Relaxed point defects in Ni3Ge2 (R-3m)

Each is one defect in a periodic cell, named by the atoms that it adds and removes. Nearby atoms may have rearranged, and its site needn't be the most stable one. Unless it was free, the lattice is the bulk crystal's, which may come from another functional.

One interstitial C atom (CGe24Ni36), relaxed in r2SCAN with the lattice free:
61
Lattice="-7.4451 12.8954 0 -2.4889 -10.0339 12.319 4.9615 -14.3293 12.3197" pbc="T T T"
Ge 0.114 -2.889 3.938
Ge -2.498 1.578 3.937
Ge -5.062 5.68 3.939
Ni -1.386 -0.495 4.29
Ni -3.765 3.689 4.255
Ni -6.236 7.896 4.252
Ge -0.002 -5.708 6.224
Ge -4.966 2.886 6.199
Ge -2.478 -1.41 6.267
Ni 0.013 -7.162 8.106
Ni -1.266 -4.994 8.108
Ni -2.475 -2.869 8.122
Ni -3.747 -0.686 8.121
Ni -4.961 1.437 8.094
Ni -6.223 3.607 8.091
Ge 2.479 -10.01 10.082
Ge -0.002 -5.706 10.092
Ge -2.481 -1.411 10.103
Ni -1.235 -7.882 10.378
Ni 1.215 -7.869 10.362
Ni -2.473 -5.691 10.376
Ni -3.708 -3.581 10.362
Ni -1.259 -3.562 10.395
Ni -4.963 -1.388 10.363
Ni -6.195 0.725 10.39
Ni -3.747 0.741 10.38
Ni -7.443 2.903 10.393
Ge -4.97 -2.849 12.217
Ge 2.491 -12.864 12.332
Ge -0.015 -8.57 12.334
Ge -2.486 -7.142 12.26
Ge -2.482 -4.296 12.333
Ge -7.447 1.454 12.285
Ni 2.724 -14.336 14.189
Ni 1.195 -12.241 14.233
Ni -1.297 -12.08 14.23
Ni 0.091 -10.005 14.235
Ni -1.275 -7.852 14.234
Ni -3.706 -7.837 14.232
Ni -2.473 -5.742 14.239
Ni -3.872 -3.759 14.19
Ni -6.308 -3.337 14.194
Ge -2.374 -9.962 14.545
Ge -4.986 -5.834 14.546
Ge -7.548 -1.338 14.547
C 2.478 -15.74 15.402
Ni 1.139 -15.25 16.615
Ni 0.089 -12.88 16.571
Ni -1.295 -10.806 16.569
Ni -2.477 -8.546 16.57
Ni -3.705 -6.453 16.564
Ni -4.723 -4.25 16.613
Ge 2.492 -18.618 18.471
Ge -0.02 -14.313 18.472
Ge -2.485 -9.996 18.47
Ni 1.246 -19.31 20.409
Ni -1.238 -15.004 20.424
Ni -3.708 -10.711 20.442
Ge -0.007 -17.176 20.7
Ge -2.485 -12.876 20.721
Ge -4.971 -8.576 20.711
